Relaxed structures from a DFT study of the gas-phase protolysis IrCp(CO)2 + HCl → IrCl(CO)2 + CpH

They can include metastable forms and fragments. Learned potentials proposed many of the starting structures.

The products' complex (7 C, 1 Cl, 6 H, 1 Ir and 2 O atoms, singlet), relaxed in ωB97X-D3(BJ):
17
pbc="F F F"
Ir 0.588 1.206 0.858
C -1.365 -1.257 0.165
H -1.943 -1.759 0.942
C -1.324 0.208 -0.023
H -2.038 0.908 0.416
C -0.45 0.502 -1.06
H -0.427 1.451 -1.599
C 0.054 -0.798 -1.642
H -0.311 -0.891 -2.682
C -0.575 -1.84 -0.758
H -0.379 -2.91 -0.851
C 1.694 2.051 2.141
O 2.351 2.573 2.907
C 1.467 -0.406 1.095
O 2.022 -1.399 1.241
Cl -0.519 3.237 0.545
H 1.153 -0.875 -1.695
